Relaxed surfaces of FePt2Cu (P4/mmm)

Miller indices refer to the conventional cell with roughly a = 2.8 Å, c = 7.2 Å. A slab's termination, or an adsorbate's site, needn't be the most stable one. Unless it was free, the lattice is the bulk crystal's, which may come from another functional.

A (102) slab (5 Cu, 5 Fe and 10 Pt atoms, net moment 19.6 μB), relaxed in r2SCAN:
20
Lattice="2.7616 0 0 0 9.0579 0 0 0 22.98" pbc="T T F"
Cu 0 2.814 7.116
Pt 1.381 5.162 7.139
Fe 0 7.38 7.142
Pt 1.381 0.558 7.159
Cu 0 1.104 9.307
Pt 1.381 3.361 9.299
Fe 0 5.601 9.328
Pt 1.381 7.881 9.306
Pt 1.381 1.742 11.489
Fe 0 4.006 11.49
Pt 1.381 6.27 11.491
Cu 0 8.535 11.49
Pt 1.381 0.131 13.674
Fe 0 2.411 13.652
Pt 1.381 4.651 13.681
Cu 0 6.908 13.673
Fe 0 0.632 15.838
Pt 1.381 2.85 15.841
Pt 1.381 7.454 15.821
Cu 0 5.199 15.864

A (001) slab (2 Cu, 2 Fe and 4 Pt atoms, net moment 7.8 μB), relaxed in r2SCAN with the first 4 atoms held:
8
Lattice="2.7616 0 0 0 2.7616 0 0 0 26.7795" pbc="T T F"
Pt 1.381 1.381 10.692
Cu 0 0 12.49
Pt 1.381 1.381 14.289
Fe 0 0 16.08
Pt 1.381 1.381 7.153
Fe 0 0 8.883
Pt 1.381 1.381 17.883
Cu 0 0 19.613

A (103) slab (12 Cu, 12 Fe and 24 Pt atoms, net moment 47.8 μB), relaxed in r2SCAN:
48
Lattice="5.5232 0 0 0 10.9626 0 0 0 25.0711" pbc="T T F"
Cu 0 2.602 7.299
Pt 1.389 4.772 7.657
Pt 4.135 4.772 7.657
Fe 0 6.886 8.048
Fe 2.762 6.918 8.056
Pt 1.372 9.032 8.522
Pt 4.151 9.032 8.522
Cu 2.762 0.228 8.85
Cu 0 0.279 8.788
Pt 1.405 2.432 9.377
Pt 4.118 2.432 9.377
Fe 0 4.611 9.841
Fe 2.762 4.623 9.848
Pt 1.379 6.861 10.274
Pt 4.144 6.861 10.274
Cu 0 9.1 10.738
Cu 2.762 9.095 10.73
Pt 1.381 0.357 11.141
Pt 4.143 0.357 11.141
Fe 2.762 2.55 11.694
Fe 0 2.553 11.668
Pt 1.379 4.807 12.084
Pt 4.145 4.807 12.084
Cu 2.762 7.05 12.534
Cu 0 7.054 12.537
Pt 1.383 9.297 12.987
Pt 4.14 9.297 12.987
Fe 0 0.592 13.377
Fe 2.762 0.588 13.403
Pt 1.381 2.784 13.93
Pt 4.142 2.784 13.93
Cu 0 5.009 14.341
Cu 2.762 5.004 14.333
Pt 1.383 7.244 14.797
Pt 4.141 7.244 14.797
Fe 0 9.481 15.223
Fe 2.762 9.493 15.23
Pt 1.357 0.71 15.694
Pt 4.167 0.71 15.694
Cu 0 2.913 16.221
Cu 2.762 2.862 16.283
Pt 1.389 5.072 16.549
Pt 4.134 5.072 16.549
Fe 0 7.187 17.015
Fe 2.762 7.218 17.023
Pt 1.373 9.332 17.414
Pt 4.15 9.332 17.414
Cu 2.762 0.54 17.772

A (101) slab (8 Cu, 8 Fe and 16 Pt atoms, net moment 32.4 μB), relaxed in r2SCAN:
32
Lattice="5.5232 0 0 0 7.692 0 0 0 24.53" pbc="T T F"
Fe 0 7.59 7.444
Pt 1.399 5.481 7.791
Pt 4.125 5.481 7.791
Cu 0 3.335 8.388
Cu 2.762 3.329 8.421
Pt 1.397 1.25 9.047
Pt 4.126 1.25 9.047
Fe 2.762 6.761 9.54
Fe 0 6.697 9.66
Pt 1.387 4.533 10.366
Pt 4.136 4.533 10.366
Cu 0 2.358 10.995
Cu 2.762 2.36 11.031
Pt 1.39 0.144 11.591
Pt 4.133 0.144 11.591
Fe 0 5.715 12.259
Fe 2.762 5.703 12.271
Pt 1.372 3.582 12.939
Pt 4.152 3.582 12.939
Cu 0 1.366 13.499
Cu 2.762 1.368 13.535
Pt 1.374 6.885 14.164
Pt 4.149 6.885 14.164
Fe 2.762 4.721 14.87
Fe 0 4.657 14.99
Pt 1.365 2.476 15.483
Pt 4.159 2.476 15.483
Cu 0 0.397 16.109
Cu 2.762 0.391 16.142
Pt 1.363 5.937 16.739
Pt 4.16 5.937 16.739
Fe 2.762 3.828 17.086
